Relaxed structures: P63/mmc MoS2(0001) on P212121 BaGeO3(001)

6 cells of MoS2(0001) on 2 of BaGeO3(001), with [1-100] along [010]; the film is strained by +3.7% and −3.5% in the plane and +0.5% along its normal. The learned potential PET-MAD placed the film on the substrate, for up to three pairs of terminations. DFT then relaxed up to 6 Å on each side of the interface, with the rest of the substrate held and the rest of the film rigid, and the same atoms of each slab alone.

The interface (12 Ba, 12 Ge, 24 Mo, 36 O and 48 S atoms), relaxed in r2SCAN+rVV10:
132
Lattice="0 5.7 0 -9.1875 0 0 0 0 56" pbc="T T F"
O -8.109 5.239 7.253
O -3.515 5.239 7.253
Ba -5.884 1.008 7.657
Ba -1.291 1.008 7.657
O -8.113 2.298 8.185
O -3.519 2.298 8.185
Ge -8.403 3.985 8.368
Ge -3.809 3.985 8.368
O -5.606 4.011 8.707
O -1.013 4.011 8.707
O -7.906 4.425 10.069
O -3.312 4.425 10.069
Ge -6.128 4.561 10.336
Ge -1.535 4.561 10.336
O -5.834 0.567 10.421
O -1.24 0.567 10.421
Ba -8.19 1.796 11.141
Ba -3.597 1.796 11.141
O -5.782 3.496 11.641
O -1.189 3.496 11.641
O -8.018 0.644 13.515
O -3.424 0.644 13.515
Ba -5.633 4.665 13.991
Ba -1.04 4.665 13.991
O -7.992 3.449 14.646
O -3.398 3.449 14.646
Ge -7.7 1.754 14.794
Ge -3.106 1.754 14.794
O -5.915 1.648 15.112
O -1.322 1.648 15.112
O -8.212 1.202 16.436
O -3.618 1.202 16.436
Ge -5.403 1.097 16.754
Ge -0.809 1.097 16.754
O -5.695 5.101 16.903
O -1.101 5.101 16.903
Ba -7.93 3.885 17.557
Ba -3.337 3.885 17.557
O -5.721 2.206 18.034
O -1.127 2.206 18.034
O -8.094 5.045 19.918
O -3.498 5.064 19.905
Ba -5.9 1.034 20.391
Ba -1.294 1.03 20.395
O -8.131 2.257 21.111
O -3.534 2.275 21.086
Ge -8.428 3.959 21.21
Ge -3.832 3.976 21.194
O -5.611 4.091 21.483
O -1.018 4.082 21.496
O -7.901 4.497 22.845
O -3.31 4.531 22.825
Ge -6.107 4.565 23.17
Ge -1.517 4.562 23.18
O -5.835 0.562 23.312
O -1.216 0.552 23.33
Ba -3.587 1.792 23.82
Ba -8.172 1.808 23.889
O -1.232 3.342 24.338
O -5.786 3.356 24.329
S -7.869 5.086 27.044
S -4.805 5.09 27.047
S -6.34 2.225 27.063
S -3.272 2.24 27.086
S -0.214 2.23 27.073
S -1.744 5.094 27.052
Mo -7.867 1.263 28.626
Mo -4.812 1.263 28.622
Mo -1.741 1.262 28.625
Mo -6.335 4.115 28.599
Mo -3.274 4.13 28.612
Mo -0.216 4.12 28.604
S -6.338 2.241 30.171
S -3.277 2.241 30.17
S -0.211 2.241 30.172
S -7.867 5.077 30.161
S -4.811 5.083 30.166
S -1.741 5.084 30.171
S -7.865 1.225 33.274
S -4.803 1.225 33.274
S -1.74 1.225 33.274
S -6.334 4.075 33.274
S -3.272 4.075 33.274
S -0.209 4.075 33.274
Mo -6.334 2.192 34.829
Mo -3.272 2.192 34.829
Mo -0.209 2.192 34.829
Mo -7.866 5.042 34.829
Mo -4.803 5.042 34.829
Mo -1.741 5.042 34.829
S -7.865 1.225 36.385
S -4.803 1.225 36.385
S -1.74 1.225 36.385
S -6.334 4.075 36.385
S -3.272 4.075 36.385
S -0.209 4.075 36.385
S -6.336 2.188 39.508
S -3.274 2.188 39.508
S -0.211 2.188 39.508
S -7.867 5.038 39.508
S -4.805 5.038 39.508
S -1.742 5.038 39.508
Mo -7.867 1.221 41.064
Mo -4.805 1.221 41.064
Mo -1.742 1.221 41.064
Mo -6.336 4.071 41.064
Mo -3.274 4.071 41.064
Mo -0.211 4.071 41.064
S -6.336 2.188 42.62
S -3.273 2.188 42.62
S -0.211 2.188 42.62
S -7.867 5.038 42.62
S -4.805 5.038 42.62
S -1.742 5.038 42.62
S -7.877 1.217 45.68
S -4.815 1.217 45.68
S -1.752 1.217 45.68
S -6.346 4.067 45.68
S -3.283 4.067 45.68
S -0.221 4.067 45.68
Mo -6.346 2.184 47.235
Mo -3.283 2.184 47.235
Mo -0.221 2.184 47.235
Mo -7.877 5.034 47.235
Mo -4.814 5.034 47.235
Mo -1.752 5.034 47.235
S -7.876 1.218 48.79
S -4.814 1.218 48.79
S -1.751 1.218 48.79
S -6.345 4.068 48.79
S -3.282 4.068 48.79
S -0.22 4.068 48.79

The strained slab of P63/mmc MoS2(0001) alone (24 Mo and 48 S atoms), relaxed in r2SCAN+rVV10:
72
Lattice="0 5.7 0 -9.1875 0 0 0 0 35.84" pbc="T T F"
S -6.316 2.227 7.077
S -3.254 2.227 7.077
S -0.191 2.227 7.076
S -7.847 5.077 7.076
S -4.785 5.077 7.076
S -1.722 5.077 7.076
Mo -7.849 1.26 8.632
Mo -4.786 1.26 8.632
Mo -1.723 1.26 8.632
Mo -6.317 4.11 8.632
Mo -3.255 4.11 8.632
Mo -0.192 4.11 8.632
S -6.317 2.231 10.188
S -3.254 2.231 10.187
S -0.191 2.231 10.188
S -7.848 5.08 10.188
S -4.785 5.08 10.188
S -1.723 5.08 10.188
S -7.853 1.258 13.248
S -4.79 1.258 13.248
S -1.728 1.258 13.248
S -6.322 4.109 13.248
S -3.259 4.109 13.248
S -0.197 4.109 13.248
Mo -6.322 2.226 14.803
Mo -3.259 2.226 14.803
Mo -0.197 2.226 14.803
Mo -7.853 5.076 14.803
Mo -4.79 5.076 14.803
Mo -1.728 5.076 14.803
S -7.853 1.258 16.358
S -4.79 1.258 16.358
S -1.728 1.258 16.358
S -6.322 4.109 16.358
S -3.259 4.109 16.358
S -0.197 4.109 16.358
S -6.323 2.222 19.482
S -3.261 2.222 19.482
S -0.198 2.222 19.482
S -7.855 5.072 19.482
S -4.792 5.072 19.482
S -1.73 5.072 19.482
Mo -7.855 1.255 21.037
Mo -4.792 1.255 21.037
Mo -1.73 1.255 21.037
Mo -6.324 4.105 21.037
Mo -3.261 4.105 21.037
Mo -0.199 4.105 21.037
S -6.323 2.221 22.593
S -3.261 2.221 22.593
S -0.198 2.221 22.593
S -7.855 5.071 22.593
S -4.792 5.071 22.593
S -1.73 5.071 22.593
S -7.864 1.25 25.653
S -4.802 1.25 25.653
S -1.74 1.25 25.653
S -6.333 4.1 25.653
S -3.271 4.1 25.653
S -0.208 4.1 25.653
Mo -6.333 2.218 27.208
Mo -3.271 2.218 27.208
Mo -0.208 2.218 27.208
Mo -7.864 5.068 27.208
Mo -4.802 5.068 27.208
Mo -1.739 5.068 27.208
S -7.863 1.252 28.764
S -4.801 1.252 28.764
S -1.739 1.252 28.764
S -6.332 4.102 28.764
S -3.27 4.102 28.764
S -0.207 4.102 28.764
